Relaxed structures from a DFT study of these cases:
- an O vacancy with added 2 H near the interface of amorphous HfO2 on amorphous In2O3
- an O vacancy near the interface of amorphous HfO2 on amorphous In2O3

They can include metastable forms and reference structures, such as a clean host or a free molecule. Learned potentials proposed many of the starting structures, and made any amorphous part.

A periodic cell (H2Hf40In52O157, charge +2), relaxed in r2SCAN:
251
Lattice="11 0 0 0 11 0 0 0 26.2338" pbc="T T T"
O 5.872 9.486 0.187
Hf 5.432 5.558 0.268
O 9.562 7.161 0.27
Hf 7.726 8.112 0.282
O 0 4.559 0.369
O 3.766 6.549 0.518
In 9.847 0.237 0.647
O 1.046 0.82 0.551
O 7.748 0.822 0.726
In 1.733 5.741 0.75
O 2.71 3.712 0.977
O 2.795 9.709 1.101
In 5.743 0.37 1.388
In 0.761 2.904 1.387
In 4.318 8.339 1.492
O 3.785 1.3 1.573
O 6.37 7.267 1.625
O 8.662 9.32 1.694
O 9.891 2.004 1.877
In 10.7 8.37 1.936
In 7.932 2.918 2.034
O 5.513 4.665 2.039
O 1.507 7.363 2.139
In 2.128 0.175 2.454
O 6.107 2.057 2.607
In 4.184 3.1 2.687
O 1.005 4.833 2.85
O 8.24 4.832 2.873
O 0.174 10.238 3.045
O 5.586 10.162 3.166
O 1.366 1.991 3.257
In 6.46 5.948 3.424
In 7.453 9.213 3.363
O 4.228 7.514 3.451
In 10.113 5.356 3.597
In 2.33 6.494 3.844
O 10.045 7.48 3.772
In 10.266 1.467 3.909
O 8.229 2.084 4.089
O 3.485 4.529 4.164
O 7.167 7.57 4.474
O 2.648 10.585 4.489
In 6.321 1 4.566
O 4.347 2.014 4.629
In 1.566 3.637 4.637
O 10.43 3.461 4.721
In 4.189 9.066 4.893
O 7.867 10.503 4.918
In 0.756 9.622 5.035
O 2.204 8.092 5.33
O 6.403 5.006 5.386
In 8.284 3.587 5.582
O 1.273 5.607 5.563
O 10.678 0.496 5.679
O 9.209 5.491 5.653
In 8.949 7.522 5.659
In 4.775 3.729 5.813
In 3.182 0.888 6.129
O 5.065 10.686 6.148
O 6.671 2.387 6.244
O 1.81 2.566 6.409
O 10.332 8.925 6.466
O 4.593 7.914 6.661
In 8.958 10.573 6.662
In 10.757 4.96 6.996
In 2.619 6.753 7.024
In 6.009 6.339 7.139
O 4.169 5.203 7.237
O 7.557 7.895 7.17
O 9.624 3.128 7.416
In 0.318 1.6 7.523
O 4.187 2.345 7.457
O 1.859 10.907 7.6
In 5.976 1.379 7.906
In 5.698 9.336 7.889
O 1.557 5.036 8.129
O 7.375 10.767 8.077
O 10.059 6.472 8.275
O 10.096 0.132 8.386
In 2.957 3.625 8.544
O 7.274 5.14 8.585
O 1.672 7.718 8.591
In 0.359 9.303 8.565
O 4.687 10.958 9.022
In 8.251 7.178 9.074
O 5.942 7.643 9.108
In 8.693 3.509 9.345
O 1.494 2.176 9.351
In 2.645 0.356 9.604
O 6.615 2.375 9.633
In 0.674 6.085 9.694
O 9.546 8.871 9.668
O 10.437 4.383 9.995
In 8.605 10.819 9.984
O 4.038 4.181 10.186
In 6.029 4.482 10.178
O 1.322 10 10.438
O 9.322 1.821 10.63
In 5.561 0.821 10.897
O 6.656 10.01 10.86
In 0.352 2.888 11.079
O 7.914 7.314 11.176
O 3.561 7.43 11.239
In 5.663 8.006 11.157
O 7.824 4.269 11.313
O 3.58 1.126 11.358
O 0.453 7.153 11.442
O 1.665 4.724 11.539
O 5.723 5.902 11.727
In 9.684 8.283 11.78
In 1.991 8.608 11.834
In 3.647 5.417 11.949
O 9.032 10.302 12.038
In 8.273 2.587 12.429
O 6.717 1.192 12.541
O 0.955 1.595 12.734
In 7.65 5.883 12.735
O 10.234 3.683 12.885
In 0.218 5.518 12.926
In 3.038 2.254 13.048
O 4.47 3.702 13.115
O 5.835 8.653 13.194
In 7.194 10.243 13.196
In 10.497 0.01 13.294
O 0.189 9.054 13.261
O 9.493 6.798 13.394
O 3.123 9.075 13.534
O 9.264 1.563 14.015
O 7.217 3.486 14.195
O 1.636 3.918 14.217
O 3.954 6.087 14.154
O 3.651 1.034 14.631
Hf 0.131 2.677 14.583
O 6.68 6.027 14.578
O 8.707 9.292 14.637
Hf 4.528 8.093 14.695
Hf 5.412 4.302 14.798
O 0.756 6.395 14.772
In 2.243 10.45 14.779
O 0.508 0.581 15.132
Hf 10.399 8.011 15.072
O 6.876 0.332 15.189
Hf 2.445 5.498 15.501
Hf 7.944 2.188 15.613
O 1.16 8.847 15.645
O 9.698 3.625 15.667
O 3.605 3.84 15.937
O 6.172 8.429 15.863
O 3.836 9.75 16.072
Hf 4.93 0.597 16.199
O 9.181 6.502 16.25
O 5.912 2.585 16.277
O 3.34 7.188 16.32
Hf 7.112 6.81 16.458
Hf 8.073 10.036 16.454
O 9.146 0.787 16.578
O 0.931 2.497 16.622
O 5.697 5.322 16.718
O 10.008 9.264 16.835
Hf 0.098 0.811 17.339
Hf 9.396 4.741 17.285
Hf 2.212 8.524 17.283
O 1.871 5.11 17.432
O 8.069 3.204 17.481
Hf 2.629 3.137 17.649
O 6.213 10.679 17.562
O 3.704 1.112 17.687
O 7.839 8.334 17.77
O 1.476 10.439 17.823
Hf 6.274 3.959 17.998
O 0.65 7.441 18.119
O 7.654 5.58 18.271
O 4.451 3.401 18.574
O 10.666 4.483 18.775
Hf 9.916 8.578 18.764
O 8.525 10.335 18.777
O 10.119 1.558 19.014
O 1.56 1.685 18.998
Hf 6.628 9.537 19.082
O 5.818 7.679 19.235
O 2.961 8.951 19.159
Hf 2.883 0.081 19.339
Hf 1.21 5.802 19.354
O 2.224 3.952 19.644
H 3.173 6.444 19.66
O 9.062 7.17 19.9
Hf 0.284 2.913 20.127
O 6.15 4.418 20.137
O 10.529 9.829 20.233
O 4.879 10.156 20.168
Hf 7.136 6.356 20.256
Hf 9.007 0.532 20.366
O 7.218 1.667 20.549
Hf 4.191 3.5 20.549
Hf 4.132 7.944 20.51
O 3.836 1.513 20.683
O 0.569 7.345 20.679
O 7.26 10.131 21.022
O 0.33 4.864 21.175
O 1.947 10.71 21.223
O 9.613 2.435 21.316
O 8.48 5.059 21.252
Hf 5.682 0.597 21.563
O 5.516 6.858 21.57
Hf 0.888 9.042 21.727
Hf 7.512 3.374 21.754
Hf 9.924 6.47 21.821
O 3.299 4.649 21.923
O 1.155 2.417 21.957
O 7.876 7.523 22.008
O 2.87 8.002 22.071
O 5.443 2.708 22.168
O 9.385 0.063 22.333
H 5.466 8.501 22.748
O 10.06 8.483 22.659
Hf 2.498 1.014 22.837
Hf 8.15 9.514 22.823
O 4.263 10.874 22.773
Hf 1.37 4.404 22.997
O 6.508 4.735 23.072
Hf 10.257 1.731 23.276
O 0.579 6.371 23.264
O 6.796 0.192 23.491
O 8.236 2.691 23.47
Hf 6.776 6.623 23.509
O 6.051 8.74 23.485
Hf 4.488 4.38 23.595
O 0.851 0.54 23.829
O 3.014 2.796 23.796
O 1.21 8.96 23.824
O 9.095 6.196 23.866
O 10.803 3.592 23.972
O 4.774 6.362 24.146
Hf 2.707 7.283 24.08
O 2.607 5.223 24.386
Hf 5.011 10.343 24.619
Hf 10.505 7.797 24.7
O 8.405 8.832 24.722
O 3.168 0.426 24.901
O 3.557 8.912 24.931
O 9.385 1.019 24.978
Hf 7.476 1.722 25.1
In 9.43 4.672 25.296
O 5.008 3.866 25.493
O 7.007 6.431 25.531
O 5.512 1.149 25.564
O 1.293 7.295 25.606
Hf 1.773 10.087 25.559
In 3.556 2.276 25.876
O 7.924 3.481 26.134
O 10.848 9.475 26.175

A periodic cell (H2Hf40In52O157), relaxed in r2SCAN:
251
Lattice="11 0 0 0 11 0 0 0 26.2338" pbc="T T T"
O 9.545 7.152 0.247
Hf 7.727 8.151 0.191
Hf 5.606 5.473 0.329
O 5.859 9.472 0.252
O 0.016 4.592 0.398
In 1.837 5.714 0.527
O 3.924 6.45 0.531
In 9.866 0.237 0.628
O 1.085 0.83 0.566
O 7.747 0.874 0.751
O 2.731 3.685 0.992
O 2.823 9.667 1.099
In 5.737 0.344 1.39
In 0.775 2.931 1.426
In 4.355 8.288 1.424
O 3.787 1.271 1.596
O 6.524 7.197 1.647
O 8.684 9.333 1.656
O 9.919 1.996 1.886
In 10.727 8.31 1.884
In 7.935 2.861 2.046
O 5.593 4.602 2.11
O 1.514 7.23 2.059
In 2.13 0.142 2.438
O 6.103 2.014 2.644
In 4.191 3.066 2.699
O 1.012 4.742 2.909
O 8.259 4.714 3.046
O 0.209 10.17 3.046
O 5.629 10.144 3.209
O 1.379 1.945 3.292
In 7.496 9.157 3.318
O 4.263 7.479 3.396
In 6.498 5.932 3.458
In 10.157 5.333 3.63
O 10.035 7.456 3.744
In 2.36 6.421 3.774
In 10.295 1.421 3.91
O 8.253 1.974 4.086
O 3.5 4.499 4.177
O 7.161 7.568 4.507
O 2.678 10.538 4.49
In 6.339 0.927 4.563
O 4.344 1.981 4.647
In 1.572 3.594 4.672
O 10.426 3.406 4.768
In 4.232 9.025 4.85
O 7.893 10.408 4.93
In 0.786 9.563 5.02
O 2.236 8.023 5.268
O 6.412 4.99 5.416
In 8.295 3.566 5.5
O 1.262 5.575 5.569
O 10.715 0.448 5.683
O 9.226 5.479 5.68
In 8.951 7.508 5.66
In 4.797 3.692 5.817
In 3.197 0.847 6.125
O 6.689 2.363 6.214
O 5.095 10.661 6.155
O 1.831 2.537 6.444
O 10.364 8.877 6.467
O 4.61 7.887 6.639
In 8.989 10.538 6.655
In 10.749 4.925 7.029
In 2.613 6.709 6.988
O 4.169 5.169 7.237
In 6.011 6.311 7.15
O 7.571 7.869 7.196
O 9.625 3.081 7.417
In 0.322 1.567 7.528
O 4.207 2.309 7.465
O 1.878 10.87 7.596
In 5.999 1.337 7.869
In 5.724 9.297 7.877
O 1.564 5.006 8.139
O 7.402 10.739 8.073
O 10.078 6.462 8.305
O 10.118 0.081 8.391
In 2.96 3.586 8.538
O 7.271 5.122 8.589
O 1.695 7.68 8.575
In 0.361 9.246 8.575
O 4.704 10.915 9.002
In 8.259 7.144 9.095
O 5.928 7.611 9.12
In 8.681 3.466 9.325
O 1.499 2.138 9.361
In 2.655 0.31 9.584
O 6.616 2.354 9.599
In 0.698 6.054 9.719
O 9.553 8.838 9.698
O 10.44 4.342 9.948
In 8.62 10.781 9.991
O 4.027 4.16 10.191
In 6.018 4.463 10.173
O 1.334 9.962 10.438
O 9.321 1.784 10.62
O 6.68 9.973 10.844
In 5.584 0.777 10.852
In 0.342 2.877 11.078
O 7.902 7.279 11.191
In 5.669 7.975 11.178
O 3.603 1.082 11.318
O 7.824 4.246 11.277
O 3.555 7.417 11.261
O 1.645 4.73 11.525
O 0.445 7.151 11.454
O 5.717 5.864 11.747
In 9.668 8.255 11.821
In 1.982 8.594 11.871
In 3.631 5.406 11.96
O 9.032 10.278 12.061
In 8.271 2.573 12.408
O 6.716 1.181 12.498
O 0.959 1.604 12.746
In 7.66 5.824 12.75
O 10.215 3.672 12.851
In 3.046 2.188 12.997
In 0.205 5.506 12.957
O 4.395 3.702 13.136
O 5.796 8.681 13.196
In 7.183 10.244 13.219
In 10.483 0 13.328
O 0.191 9.05 13.319
O 9.479 6.78 13.407
O 3.082 9.074 13.568
O 9.258 1.574 14.007
O 7.184 3.529 14.132
O 3.96 6.107 14.182
O 1.54 3.999 14.251
O 3.62 1.015 14.591
Hf 0.117 2.67 14.608
O 6.694 6.042 14.583
O 0.767 6.498 14.727
Hf 4.498 8.128 14.74
O 8.721 9.315 14.682
Hf 5.365 4.353 14.801
In 2.224 10.421 14.873
O 6.876 0.383 15.134
O 0.487 0.558 15.146
Hf 10.435 8.065 15.14
Hf 2.397 5.555 15.52
Hf 7.909 2.234 15.576
O 9.661 3.671 15.612
O 6.168 8.46 15.847
O 1.183 8.848 15.795
O 3.558 3.907 15.955
O 3.879 9.782 16.066
Hf 4.894 0.64 16.182
O 5.873 2.646 16.22
O 9.2 6.571 16.248
Hf 7.122 6.862 16.436
O 3.305 7.226 16.364
Hf 8.044 10.117 16.477
O 9.108 0.881 16.588
O 0.868 2.463 16.623
O 5.664 5.39 16.709
O 10.024 9.477 16.906
Hf 9.363 4.767 17.239
Hf 0.062 0.754 17.392
O 8.012 3.264 17.431
O 1.651 5.11 17.352
Hf 2.199 8.472 17.505
O 6.223 10.741 17.465
O 3.603 1.191 17.582
Hf 2.553 3.176 17.652
O 7.819 8.398 17.772
Hf 6.218 4 17.983
O 1.492 10.411 17.956
O 0.475 7.496 18.102
O 7.63 5.64 18.223
O 4.409 3.379 18.569
O 10.526 4.448 18.785
Hf 9.811 8.659 18.783
O 8.418 10.42 18.825
O 1.535 1.756 18.988
H 2.654 6.842 19.036
O 10.106 1.537 19.055
Hf 6.511 9.699 19.126
O 3.258 9.06 19.213
Hf 0.996 5.831 19.321
Hf 2.939 0.196 19.374
O 5.8 7.832 19.366
O 2.14 4.072 19.615
H 4.107 5.666 19.751
O 4.978 10.855 19.848
O 9.083 7.152 19.889
O 6.225 4.41 20.079
Hf 0.245 2.933 20.152
Hf 7.162 6.386 20.201
O 10.458 9.867 20.252
Hf 8.933 0.6 20.437
Hf 3.997 7.447 20.375
Hf 4.145 3.758 20.524
O 7.22 1.793 20.624
O 0.541 7.378 20.661
O 3.641 1.742 20.822
O 7.146 10.231 21.065
O 0.24 4.9 21.185
O 1.929 10.746 21.193
O 9.591 2.487 21.342
O 8.424 5.147 21.321
Hf 5.599 0.815 21.518
O 5.515 6.659 21.509
Hf 0.872 9.084 21.691
Hf 7.464 3.488 21.842
Hf 9.895 6.538 21.858
O 2.833 7.949 21.945
O 1.101 2.484 21.987
O 3.193 4.768 21.994
O 7.827 7.604 21.981
O 5.378 2.882 22.148
O 9.322 0.125 22.378
O 10.043 8.529 22.635
O 4.276 10.918 22.72
Hf 2.49 1.064 22.804
Hf 8.049 9.562 22.879
Hf 1.322 4.449 23.024
O 6.477 4.772 23.225
O 0.65 6.447 23.218
Hf 10.243 1.781 23.293
Hf 6.516 6.796 23.367
O 6.803 0.314 23.543
O 8.223 2.763 23.522
Hf 4.453 4.395 23.628
O 6.197 8.819 23.667
O 0.825 0.599 23.804
O 2.999 2.823 23.812
O 1.222 9.034 23.757
O 9.212 6.288 23.896
O 10.76 3.655 24.009
O 4.59 6.429 23.966
Hf 2.669 7.308 23.956
O 2.509 5.235 24.516
Hf 5.06 10.307 24.528
Hf 10.504 7.88 24.671
O 8.617 9.021 24.792
O 3.156 0.419 24.856
O 3.564 8.9 24.878
O 9.382 1.12 25.029
Hf 7.451 1.761 25.111
In 9.412 4.761 25.34
O 6.916 6.551 25.421
O 4.984 3.879 25.518
Hf 1.822 10.053 25.544
O 5.496 1.133 25.591
O 1.331 7.416 25.579
In 3.541 2.23 25.878
O 7.845 3.607 26.194
O 10.905 9.493 26.219

A periodic cell (H2Hf40In52O157, charge +1, net moment 1 μB), relaxed in r2SCAN:
251
Lattice="11 0 0 0 11 0 0 0 26.2338" pbc="T T T"
O 9.553 7.148 0.242
Hf 7.733 8.145 0.18
Hf 5.67 5.426 0.323
O 5.859 9.458 0.265
O 0.018 4.59 0.409
In 1.862 5.693 0.48
O 3.97 6.395 0.523
In 9.858 0.236 0.631
O 1.078 0.823 0.577
O 7.737 0.891 0.755
O 2.73 3.67 0.997
O 2.818 9.651 1.102
In 5.731 0.331 1.394
In 0.771 2.918 1.424
In 4.339 8.255 1.368
O 3.783 1.257 1.6
O 6.574 7.157 1.636
O 8.695 9.345 1.639
O 9.917 1.994 1.905
In 10.747 8.291 1.858
O 1.532 7.191 2.034
In 7.927 2.85 2.054
O 5.626 4.568 2.113
In 2.128 0.125 2.442
O 6.104 1.992 2.664
In 4.203 3.051 2.692
O 1.006 4.71 2.927
O 0.228 10.126 3.048
O 8.233 4.66 3.193
O 5.636 10.143 3.229
O 1.366 1.92 3.306
In 7.508 9.164 3.293
O 4.308 7.445 3.364
In 6.422 5.964 3.46
In 10.169 5.326 3.644
In 2.387 6.391 3.739
O 10.022 7.437 3.715
In 10.299 1.418 3.936
O 8.263 1.938 4.092
O 3.516 4.498 4.163
O 7.127 7.592 4.501
O 2.691 10.516 4.5
In 6.348 0.91 4.57
O 4.329 1.98 4.649
In 1.599 3.565 4.661
O 10.434 3.409 4.835
In 4.263 9.013 4.816
O 7.912 10.373 4.939
In 0.797 9.524 5.013
O 2.262 7.99 5.227
In 8.246 3.63 5.394
O 6.386 5.023 5.418
O 1.288 5.548 5.572
In 8.922 7.519 5.603
O 10.732 0.409 5.692
O 9.252 5.501 5.743
In 4.798 3.687 5.815
In 3.202 0.834 6.122
O 6.69 2.399 6.191
O 5.12 10.673 6.153
O 1.832 2.531 6.456
O 10.379 8.816 6.48
O 4.622 7.894 6.624
In 9.01 10.497 6.659
In 2.622 6.686 6.947
In 10.8 4.818 6.982
O 4.163 5.163 7.241
In 6.006 6.313 7.156
O 7.615 7.824 7.216
In 0.32 1.549 7.536
O 4.215 2.297 7.462
O 9.669 3.051 7.484
O 1.887 10.87 7.612
In 6.021 1.335 7.836
In 5.723 9.307 7.869
O 7.419 10.733 8.067
O 1.554 4.963 8.159
O 10.129 0.053 8.402
In 2.971 3.561 8.534
O 10.046 6.166 8.526
O 1.631 7.629 8.507
O 7.24 5.131 8.607
In 0.397 9.269 8.587
O 4.715 10.918 8.98
In 8.206 7.132 9.143
O 5.915 7.623 9.115
In 8.649 3.481 9.312
O 1.474 2.147 9.38
In 2.669 0.318 9.586
O 6.619 2.36 9.571
O 9.567 8.78 9.665
In 0.883 6.042 9.796
O 10.349 4.492 10.028
In 8.643 10.769 9.982
O 4 4.157 10.204
In 5.989 4.455 10.187
O 1.377 9.936 10.416
O 9.347 1.834 10.595
In 5.607 0.781 10.813
O 6.684 9.97 10.829
In 0.33 2.863 11.088
O 7.878 7.301 11.219
O 3.502 7.399 11.231
In 5.628 7.978 11.173
O 3.632 1.074 11.296
O 7.792 4.253 11.279
O 1.628 4.735 11.5
O 0.458 7.158 11.476
O 5.697 5.879 11.743
In 9.673 8.251 11.816
In 1.972 8.617 11.913
In 3.625 5.408 11.995
O 9.044 10.284 12.026
In 8.271 2.589 12.401
O 6.725 1.193 12.469
O 1 1.658 12.775
O 10.208 3.686 12.805
In 7.638 5.834 12.763
In 3.07 2.166 12.972
In 0.192 5.521 12.977
O 4.386 3.706 13.14
O 5.783 8.684 13.175
In 7.152 10.252 13.177
O 0.199 9.032 13.329
O 9.464 6.788 13.413
O 3.103 9.084 13.577
In 10.296 10.879 13.565
O 9.258 1.617 14.006
O 7.181 3.539 14.132
O 1.504 4.076 14.249
O 3.949 6.125 14.177
O 3.634 1.02 14.587
Hf 0.143 2.675 14.58
O 6.663 6.056 14.592
O 8.781 9.437 14.617
Hf 5.361 4.354 14.812
O 0.759 6.517 14.754
Hf 4.515 8.148 14.756
In 2.235 10.439 14.87
O 6.875 0.395 15.121
O 0.496 0.57 15.171
Hf 10.449 8.052 15.164
Hf 2.402 5.573 15.528
Hf 7.914 2.244 15.579
O 9.668 3.678 15.594
O 6.242 8.502 15.801
O 1.19 8.871 15.794
O 3.549 3.915 15.945
O 3.904 9.792 16.058
Hf 4.9 0.657 16.184
O 5.875 2.657 16.223
O 9.17 6.574 16.236
O 3.321 7.25 16.368
Hf 7.113 6.864 16.457
Hf 8.024 10.117 16.476
O 9.117 0.869 16.575
O 0.88 2.494 16.603
O 5.657 5.39 16.723
O 9.981 9.404 16.871
Hf 9.367 4.767 17.226
Hf 0.08 0.805 17.405
O 8.023 3.266 17.429
O 1.669 5.129 17.362
Hf 2.191 8.481 17.509
O 6.228 10.759 17.467
O 3.594 1.199 17.577
Hf 2.557 3.192 17.655
O 7.792 8.399 17.789
Hf 6.226 4.001 17.993
O 1.467 10.422 17.957
O 0.468 7.498 18.086
O 7.634 5.639 18.226
O 4.411 3.389 18.566
O 10.531 4.46 18.774
Hf 9.805 8.664 18.783
O 8.425 10.426 18.811
O 1.516 1.769 18.97
H 2.65 6.864 19.021
O 10.088 1.565 19.054
Hf 6.511 9.708 19.13
O 3.246 9.08 19.208
Hf 0.999 5.84 19.317
Hf 2.933 0.207 19.372
O 5.787 7.844 19.358
O 2.137 4.075 19.618
H 4.085 5.677 19.752
O 4.972 10.863 19.844
O 9.079 7.163 19.889
O 6.218 4.422 20.081
Hf 0.234 2.949 20.157
Hf 7.159 6.397 20.199
O 10.453 9.88 20.249
Hf 8.928 0.608 20.436
Hf 3.99 7.461 20.365
Hf 4.139 3.77 20.523
O 7.215 1.804 20.623
O 0.537 7.389 20.648
O 3.636 1.751 20.814
O 7.148 10.243 21.061
O 0.234 4.907 21.182
O 1.922 10.761 21.189
O 9.582 2.498 21.349
O 8.42 5.157 21.317
Hf 5.589 0.829 21.51
O 5.508 6.671 21.496
Hf 0.868 9.095 21.682
Hf 7.462 3.498 21.845
Hf 9.894 6.545 21.854
O 2.83 7.967 21.933
O 1.095 2.491 21.986
O 3.186 4.773 21.997
O 7.823 7.612 21.981
O 5.371 2.89 22.147
O 9.317 0.136 22.379
O 10.044 8.536 22.629
O 4.275 10.93 22.721
Hf 2.479 1.069 22.805
Hf 8.051 9.568 22.88
Hf 1.318 4.453 23.021
O 6.469 4.784 23.22
O 0.665 6.459 23.206
Hf 10.236 1.79 23.299
Hf 6.495 6.809 23.354
O 8.216 2.787 23.538
O 6.806 0.327 23.555
Hf 4.449 4.396 23.626
O 6.196 8.832 23.665
O 1.225 9.045 23.749
O 0.817 0.61 23.807
O 2.994 2.825 23.813
O 9.235 6.29 23.894
O 4.574 6.435 23.941
Hf 2.666 7.315 23.937
O 10.762 3.662 24.014
O 2.504 5.237 24.521
Hf 5.055 10.313 24.523
Hf 10.509 7.883 24.66
O 8.624 9.023 24.787
O 3.148 0.416 24.855
O 3.568 8.895 24.885
O 9.372 1.138 25.041
Hf 7.437 1.768 25.11
In 9.416 4.767 25.342
O 6.919 6.559 25.398
O 4.992 3.859 25.508
Hf 1.819 10.046 25.543
O 5.488 1.123 25.601
O 1.339 7.426 25.574
In 3.537 2.222 25.876
O 7.817 3.652 26.223
O 10.903 9.493 26.214

A periodic cell (H2Hf40In52O157), relaxed in r2SCAN:
251
Lattice="11 0 0 0 11 0 0 0 26.2338" pbc="T T T"
O 9.548 7.152 0.249
Hf 7.729 8.152 0.193
Hf 5.607 5.473 0.331
O 5.863 9.473 0.253
O 0.019 4.593 0.401
In 1.84 5.715 0.53
O 3.925 6.452 0.535
In 9.869 0.238 0.631
O 1.088 0.83 0.569
O 7.75 0.874 0.754
O 2.733 3.685 0.995
O 2.827 9.665 1.104
In 5.74 0.345 1.392
In 0.778 2.931 1.43
In 4.361 8.289 1.43
O 3.79 1.271 1.599
O 6.525 7.2 1.652
O 8.687 9.332 1.659
O 9.922 1.996 1.889
In 10.728 8.31 1.889
In 7.938 2.86 2.05
O 5.594 4.603 2.112
O 1.514 7.229 2.064
In 2.133 0.141 2.442
O 6.106 2.014 2.647
In 4.194 3.066 2.702
O 1.013 4.74 2.913
O 8.259 4.713 3.052
O 0.211 10.17 3.05
O 5.631 10.142 3.209
O 1.382 1.944 3.296
In 7.498 9.155 3.321
O 4.266 7.477 3.401
In 6.497 5.932 3.462
In 10.159 5.332 3.635
O 10.034 7.455 3.747
In 2.361 6.42 3.778
In 10.298 1.418 3.912
O 8.256 1.971 4.088
O 3.502 4.498 4.181
O 7.161 7.566 4.511
O 2.68 10.537 4.494
In 6.341 0.925 4.565
O 4.346 1.979 4.649
In 1.573 3.593 4.676
O 10.428 3.404 4.77
In 4.234 9.023 4.855
O 7.895 10.406 4.933
In 0.789 9.562 5.024
O 2.238 8.022 5.272
O 6.413 4.989 5.419
In 8.297 3.564 5.501
O 1.263 5.573 5.573
O 10.717 0.447 5.686
O 9.229 5.477 5.684
In 8.952 7.507 5.663
In 4.799 3.69 5.82
In 3.199 0.846 6.128
O 6.692 2.362 6.217
O 5.098 10.659 6.157
O 1.834 2.535 6.448
O 10.366 8.876 6.471
O 4.612 7.884 6.644
In 8.991 10.537 6.657
In 10.751 4.923 7.035
In 2.615 6.707 6.992
O 4.171 5.167 7.24
In 6.013 6.309 7.154
O 7.573 7.867 7.2
O 9.627 3.078 7.42
In 0.324 1.565 7.531
O 4.21 2.307 7.468
O 1.881 10.868 7.598
In 6.002 1.335 7.871
In 5.728 9.294 7.881
O 1.567 5.004 8.143
O 7.405 10.737 8.075
O 10.082 6.462 8.309
O 10.121 0.078 8.394
In 2.962 3.583 8.541
O 7.273 5.12 8.592
O 1.698 7.678 8.579
In 0.362 9.243 8.579
O 4.707 10.912 9.004
In 8.261 7.141 9.099
O 5.931 7.608 9.124
In 8.683 3.463 9.327
O 1.502 2.135 9.365
In 2.657 0.307 9.585
O 6.619 2.352 9.601
In 0.702 6.052 9.723
O 9.555 8.836 9.702
O 10.443 4.339 9.948
In 8.623 10.779 9.994
O 4.03 4.157 10.195
In 6.021 4.461 10.176
O 1.336 9.96 10.441
O 9.323 1.782 10.624
O 6.684 9.97 10.846
In 5.587 0.773 10.854
In 0.344 2.876 11.081
O 7.904 7.277 11.195
In 5.672 7.973 11.182
O 3.606 1.078 11.32
O 7.826 4.244 11.28
O 3.558 7.415 11.265
O 1.647 4.73 11.527
O 0.448 7.149 11.457
O 5.72 5.861 11.75
In 9.671 8.253 11.825
In 1.985 8.593 11.874
In 3.634 5.404 11.963
O 9.034 10.277 12.065
In 8.273 2.571 12.411
O 6.718 1.178 12.501
O 0.962 1.604 12.749
In 7.663 5.821 12.754
O 10.217 3.671 12.854
In 3.051 2.184 12.998
In 0.208 5.505 12.962
O 4.396 3.7 13.14
O 5.798 8.681 13.199
In 7.186 10.243 13.223
In 10.486 -0.001 13.331
O 0.194 9.05 13.322
O 9.482 6.779 13.411
O 3.085 9.074 13.572
O 9.26 1.573 14.01
O 7.186 3.528 14.133
O 3.963 6.106 14.185
O 1.54 4.001 14.254
O 3.623 1.014 14.594
Hf 0.119 2.67 14.611
O 6.698 6.041 14.587
O 0.77 6.499 14.73
Hf 4.5 8.128 14.743
O 8.723 9.315 14.685
Hf 5.367 4.353 14.804
In 2.227 10.42 14.876
O 6.879 0.383 15.137
O 0.49 0.557 15.149
Hf 10.438 8.065 15.143
Hf 2.4 5.555 15.524
Hf 7.911 2.233 15.579
O 9.664 3.67 15.615
O 1.185 8.848 15.8
O 6.17 8.459 15.85
O 3.56 3.906 15.959
O 3.881 9.781 16.07
Hf 4.896 0.64 16.185
O 5.875 2.646 16.223
O 9.204 6.571 16.252
Hf 7.125 6.861 16.439
O 3.307 7.226 16.367
Hf 8.046 10.117 16.481
O 9.11 0.88 16.592
O 0.87 2.463 16.626
O 5.666 5.389 16.713
O 10.025 9.476 16.909
Hf 9.366 4.766 17.243
Hf 0.066 0.754 17.395
O 8.015 3.263 17.434
O 1.652 5.109 17.355
Hf 2.203 8.471 17.509
O 6.225 10.74 17.468
O 3.606 1.191 17.585
Hf 2.555 3.177 17.656
O 7.821 8.398 17.776
Hf 6.22 3.999 17.986
O 1.495 10.411 17.959
O 0.479 7.497 18.106
O 7.632 5.64 18.226
O 4.411 3.38 18.572
O 10.528 4.447 18.788
Hf 9.814 8.659 18.786
O 8.42 10.42 18.828
O 1.537 1.756 18.991
H 2.659 6.839 19.038
O 10.108 1.537 19.058
Hf 6.513 9.699 19.13
O 3.259 9.059 19.218
Hf 0.998 5.832 19.324
Hf 2.941 0.196 19.378
O 5.802 7.832 19.371
O 2.143 4.073 19.618
H 4.11 5.666 19.755
O 9.087 7.15 19.892
O 4.981 10.855 19.851
O 6.228 4.41 20.082
Hf 0.248 2.933 20.156
Hf 7.165 6.386 20.204
O 10.46 9.866 20.256
Hf 8.935 0.6 20.44
Hf 3.999 7.445 20.38
Hf 4.148 3.759 20.527
O 7.222 1.793 20.627
O 0.545 7.378 20.665
O 3.644 1.742 20.826
O 7.149 10.231 21.068
O 0.243 4.9 21.188
O 1.931 10.747 21.197
O 9.594 2.488 21.344
O 8.426 5.148 21.326
Hf 5.601 0.815 21.522
O 5.518 6.657 21.514
Hf 0.874 9.085 21.695
Hf 7.467 3.488 21.845
Hf 9.898 6.538 21.862
O 2.836 7.949 21.95
O 1.104 2.485 21.991
O 3.195 4.769 21.997
O 7.83 7.605 21.983
O 5.38 2.882 22.151
O 9.324 0.126 22.38
O 10.046 8.53 22.639
O 4.278 10.918 22.723
Hf 2.492 1.064 22.807
Hf 8.052 9.562 22.882
Hf 1.324 4.449 23.028
O 6.48 4.771 23.23
O 0.652 6.447 23.223
Hf 10.245 1.781 23.296
Hf 6.521 6.795 23.37
O 6.805 0.314 23.545
O 8.225 2.762 23.525
Hf 4.456 4.395 23.632
O 6.2 8.818 23.67
O 0.828 0.599 23.806
O 3.001 2.824 23.816
O 1.225 9.034 23.761
O 9.212 6.289 23.899
O 10.762 3.656 24.012
O 4.594 6.428 23.972
Hf 2.672 7.308 23.96
O 2.511 5.236 24.519
Hf 5.063 10.307 24.531
Hf 10.507 7.88 24.674
O 8.621 9.022 24.795
O 3.158 0.419 24.859
O 3.567 8.9 24.881
O 9.384 1.119 25.032
Hf 7.454 1.762 25.114
In 9.415 4.763 25.343
O 6.918 6.552 25.425
O 4.986 3.879 25.521
Hf 1.826 10.051 25.549
O 5.498 1.134 25.594
O 1.335 7.418 25.583
In 3.543 2.229 25.882
O 7.849 3.607 26.197
O 10.908 9.493 26.223
